Relaxed structures: P63/mmc MoTe2(0001) on R-3m B6O(0001)

7 cells of MoTe2(0001) on 3 of B6O(0001), with [5-4-10] along [1-100]; the film is strained by −0.8% and −0.8% in the plane and +0.8% along its normal. The learned potential PET-MAD placed the film on the substrate, for up to three pairs of terminations. DFT then relaxed up to 6 Å on each side of the interface, with the rest of the substrate held and the rest of the film rigid, and the same atoms of each slab alone.

The interface (144 B, 28 Mo, 24 O and 56 Te atoms), relaxed in r2SCAN+rVV10:
252
Lattice="0 9.3058 0 -8.0591 -4.6529 0 0 0 56" pbc="T T F"
B -6.19 -3.572 6.995
B -5.372 -2.159 6.995
B -7.245 1.081 6.993
B -3.503 1.081 6.995
B -1.873 1.081 6.993
B -2.686 2.494 6.995
B -4.559 5.734 6.993
B -0.817 5.734 6.995
B 0.001 7.147 6.995
O -2.686 -1.55 7.74
O -5.372 3.103 7.74
O 0.001 3.103 7.74
B -3.942 -2.275 7.947
B -2.686 -0.099 7.949
B -6.628 2.378 7.947
B -1.255 2.378 7.947
B -5.372 4.554 7.949
B 0 4.554 7.949
B -6.801 -2.275 7.953
B -4.114 2.378 7.953
B -1.428 7.03 7.953
B -6.802 -3.925 8.61
B -5.373 -1.45 8.61
B -6.628 0.726 8.607
B -4.115 0.728 8.61
B -1.255 0.726 8.607
B -2.687 3.203 8.61
B -3.941 5.379 8.607
B -1.429 5.381 8.61
B 0 7.856 8.61
O -5.372 0.001 8.9
O 0 0.001 8.9
O -2.686 4.654 8.9
B -6.254 -2.591 9.642
B -4.49 -2.591 9.64
B -8.058 0.533 9.642
B -2.685 0.533 9.642
B -7.177 2.062 9.64
B -3.568 2.061 9.642
B -1.804 2.062 9.64
B -5.371 5.186 9.642
B -0.882 6.714 9.642
B -7.169 -2.065 10.949
B -3.576 -2.065 10.949
B -2.686 -0.523 10.949
B -6.263 2.588 10.949
B -4.483 2.588 10.949
B -0.89 2.588 10.949
B -5.373 4.13 10.949
B 0 4.13 10.949
B -1.796 7.241 10.949
O -5.373 0 11.78
O 0 0 11.78
O -2.686 4.653 11.78
B -6.647 -0.736 12.007
B -4.098 -0.736 12.007
B -1.275 -0.736 12.007
B -5.373 1.472 12.007
B 0 1.472 12.007
B -6.784 3.917 12.007
B -3.961 3.917 12.007
B -1.412 3.917 12.007
B -2.686 6.125 12.007
B -6.647 -2.366 12.653
B -4.098 -2.366 12.653
B -2.686 0.079 12.653
B -6.784 2.287 12.653
B -3.961 2.287 12.653
B -1.412 2.287 12.653
B -5.373 4.732 12.653
B 0 4.732 12.653
B -1.275 6.94 12.653
O -5.373 -3.102 12.88
O -2.686 1.551 12.88
O 0 6.204 12.88
B -7.169 -1.037 13.711
B -3.576 -1.037 13.711
B -1.796 -1.037 13.711
B -5.373 2.074 13.711
B 0 2.074 13.711
B -6.263 3.616 13.711
B -4.483 3.616 13.711
B -0.89 3.616 13.711
B -2.686 6.727 13.711
B -6.263 -0.514 15.036
B -4.483 -0.514 15.036
B -0.89 -0.514 15.036
B -5.373 1.028 15.036
B 0 1.028 15.036
B -7.169 4.139 15.036
B -3.576 4.139 15.036
B -1.796 4.139 15.036
B -2.686 5.681 15.036
O -5.373 -3.102 15.867
O -2.686 1.551 15.867
O 0 6.204 15.867
B -6.647 -3.838 16.094
B -5.373 -1.63 16.094
B -6.784 0.815 16.094
B -3.961 0.815 16.094
B -1.412 0.815 16.094
B -2.686 3.023 16.094
B -4.098 5.468 16.094
B -1.275 5.468 16.094
B 0 7.676 16.094
B -6.784 -0.815 16.74
B -3.961 -0.815 16.74
B -1.412 -0.815 16.74
B -5.373 1.63 16.74
B 0 1.63 16.74
B -6.647 3.838 16.74
B -4.098 3.838 16.74
B -1.275 3.838 16.74
B -2.686 6.283 16.74
O -2.686 -1.551 16.967
O -5.373 3.102 16.967
O 0 3.102 16.967
B -5.37 -1.031 17.788
B -6.261 0.52 17.802
B -4.487 0.513 17.803
B -0.894 0.514 17.789
B -8.057 3.63 17.804
B -2.692 3.625 17.8
B -7.166 5.163 17.802
B -3.574 5.164 17.803
B -1.795 5.171 17.789
B -5.359 -2.083 19.107
B -3.591 1.034 19.141
B -1.813 1.032 19.108
B -7.168 1.063 19.132
B -8.056 2.596 19.144
B -2.707 2.571 19.13
B -6.245 5.679 19.132
B -4.472 5.681 19.142
B -0.888 5.71 19.108
O 0 3.105 19.821
O -2.687 -1.548 19.947
O -5.373 3.105 20.033
B -6.794 -2.272 20.107
B -1.262 2.371 20.106
B -0.006 4.564 20.108
B -3.963 -2.274 20.2
B -2.678 -0.08 20.203
B -4.097 2.368 20.248
B -1.42 7.015 20.202
B -6.649 2.369 20.252
B -5.374 4.577 20.252
B -6.804 -3.905 20.839
B -5.384 -1.436 20.787
B -6.645 0.72 20.84
B -1.244 0.733 20.792
B -2.672 3.197 20.835
B -1.435 5.367 20.79
B -4.059 0.746 20.885
B -3.987 5.423 20.886
B -0.015 7.8 20.887
O -5.364 0.016 21.059
O -8.053 4.644 21.061
O -2.703 4.657 21.061
B -4.589 -2.553 21.818
B -6.319 -2.512 21.78
B -2.609 0.599 21.826
B -1.711 2.083 21.78
B -0.034 5.097 21.781
B -0.867 6.615 21.822
B -7.28 1.962 21.901
B -3.43 2.024 21.893
B -5.41 5.332 21.899
Te -0.004 3.104 23.134
Te -4.674 -0.87 24.501
Te -1.161 -0.131 24.515
Te -2.285 5.746 24.512
Te -6.881 1.724 24.599
Te -3.44 2.542 24.591
Te -5.863 5.109 24.59
Mo -3.091 0.497 26.307
Mo -4.265 6.455 26.296
Mo -0.786 7.105 26.302
Mo -7.761 -3.313 26.38
Mo -6.636 -0.346 26.396
Mo -5.395 3.126 26.366
Mo -1.821 3.776 26.418
Te -4.633 -0.847 28.114
Te -1.155 -0.173 28.098
Te -6.935 1.755 28.121
Te -3.458 2.485 28.148
Te -5.831 5.156 28.113
Te -2.339 5.8 28.12
Te -0.038 3.151 28.304
Te -7.709 -3.473 31.673
Te -6.557 -0.15 31.673
Te -3.103 0.515 31.673
Te -5.406 3.174 31.673
Te -1.952 3.838 31.673
Te -4.255 6.497 31.673
Te -0.801 7.162 31.673
Mo -4.639 -0.815 33.478
Mo -1.185 -0.151 33.478
Mo -6.941 1.843 33.478
Mo -3.487 2.508 33.478
Mo -0.034 3.173 33.478
Mo -5.79 5.167 33.478
Mo -2.336 5.832 33.478
Te -7.709 -3.474 35.285
Te -6.557 -0.15 35.285
Te -3.103 0.514 35.285
Te -5.406 3.173 35.285
Te -1.952 3.838 35.285
Te -4.255 6.497 35.285
Te -0.801 7.161 35.285
Te -4.638 -0.812 38.854
Te -1.185 -0.148 38.854
Te -6.941 1.846 38.854
Te -3.487 2.511 38.854
Te -0.033 3.176 38.854
Te -5.79 5.17 38.854
Te -2.336 5.834 38.854
Mo -7.708 -3.47 40.66
Mo -6.556 -0.147 40.66
Mo -3.103 0.518 40.66
Mo -5.405 3.177 40.66
Mo -1.951 3.841 40.66
Mo -4.254 6.5 40.66
Mo -0.8 7.165 40.66
Te -4.639 -0.812 42.465
Te -1.185 -0.147 42.465
Te -6.941 1.847 42.465
Te -3.487 2.512 42.465
Te -0.033 3.176 42.465
Te -5.79 5.17 42.465
Te -2.336 5.835 42.465
Te -7.707 -3.466 45.951
Te -6.555 -0.142 45.951
Te -3.102 0.522 45.951
Te -5.404 3.181 45.951
Te -1.95 3.846 45.951
Te -4.253 6.505 45.951
Te -0.799 7.17 45.951
Mo -4.641 -0.807 47.755
Mo -1.187 -0.142 47.755
Mo -6.944 1.852 47.755
Mo -3.49 2.517 47.755
Mo -0.036 3.181 47.755
Mo -5.792 5.175 47.755
Mo -2.338 5.84 47.755
Te -7.71 -3.468 49.553
Te -6.559 -0.145 49.553
Te -3.105 0.52 49.553
Te -5.408 3.179 49.553
Te -1.954 3.844 49.553
Te -4.256 6.502 49.553
Te -0.802 7.167 49.553

The strained slab of P63/mmc MoTe2(0001) alone (28 Mo and 56 Te atoms), relaxed in r2SCAN+rVV10:
84
Lattice="0 9.3058 0 -8.0591 -4.6529 0 0 0 38.4" pbc="T T F"
Te -4.646 -0.718 6.715
Te -1.193 -0.053 6.716
Te -6.949 1.941 6.715
Te -3.495 2.606 6.715
Te -0.042 3.27 6.716
Te -5.798 5.265 6.715
Te -2.344 5.929 6.715
Mo -7.72 -3.376 8.513
Mo -6.568 -0.052 8.513
Mo -3.115 0.613 8.513
Mo -5.417 3.272 8.513
Mo -1.963 3.936 8.513
Mo -4.266 6.595 8.513
Mo -0.812 7.259 8.513
Te -4.648 -0.718 10.316
Te -1.194 -0.053 10.316
Te -6.95 1.94 10.316
Te -3.497 2.606 10.317
Te -0.043 3.271 10.316
Te -5.799 5.265 10.316
Te -2.346 5.929 10.317
Te -7.714 -3.369 13.805
Te -6.563 -0.046 13.805
Te -3.109 0.619 13.805
Te -5.412 3.278 13.805
Te -1.958 3.942 13.805
Te -4.261 6.601 13.805
Te -0.807 7.266 13.805
Mo -4.645 -0.711 15.611
Mo -1.191 -0.047 15.611
Mo -6.947 1.947 15.611
Mo -3.493 2.612 15.611
Mo -0.039 3.277 15.611
Mo -5.796 5.271 15.611
Mo -2.342 5.936 15.611
Te -7.714 -3.37 17.417
Te -6.563 -0.046 17.417
Te -3.109 0.618 17.417
Te -5.412 3.277 17.417
Te -1.958 3.942 17.417
Te -4.261 6.601 17.417
Te -0.807 7.265 17.417
Te -4.644 -0.709 20.986
Te -1.19 -0.044 20.986
Te -6.947 1.95 20.986
Te -3.493 2.615 20.986
Te -0.039 3.28 20.986
Te -5.796 5.274 20.986
Te -2.342 5.939 20.986
Mo -7.713 -3.366 22.792
Mo -6.562 -0.043 22.792
Mo -3.108 0.622 22.792
Mo -5.411 3.281 22.792
Mo -1.957 3.945 22.792
Mo -4.26 6.604 22.792
Mo -0.806 7.269 22.792
Te -4.644 -0.708 24.598
Te -1.191 -0.043 24.598
Te -6.947 1.951 24.598
Te -3.493 2.616 24.598
Te -0.039 3.28 24.598
Te -5.796 5.274 24.598
Te -2.342 5.939 24.598
Te -7.713 -3.362 28.084
Te -6.561 -0.038 28.084
Te -3.107 0.626 28.084
Te -5.41 3.285 28.084
Te -1.956 3.95 28.084
Te -4.259 6.609 28.084
Te -0.805 7.273 28.084
Mo -4.647 -0.703 29.887
Mo -1.193 -0.038 29.887
Mo -6.949 1.956 29.887
Mo -3.495 2.621 29.887
Mo -0.042 3.285 29.887
Mo -5.798 5.279 29.887
Mo -2.344 5.944 29.887
Te -7.716 -3.364 31.685
Te -6.565 -0.041 31.685
Te -3.111 0.624 31.685
Te -5.414 3.283 31.685
Te -1.96 3.948 31.685
Te -4.262 6.606 31.685
Te -0.808 7.271 31.685
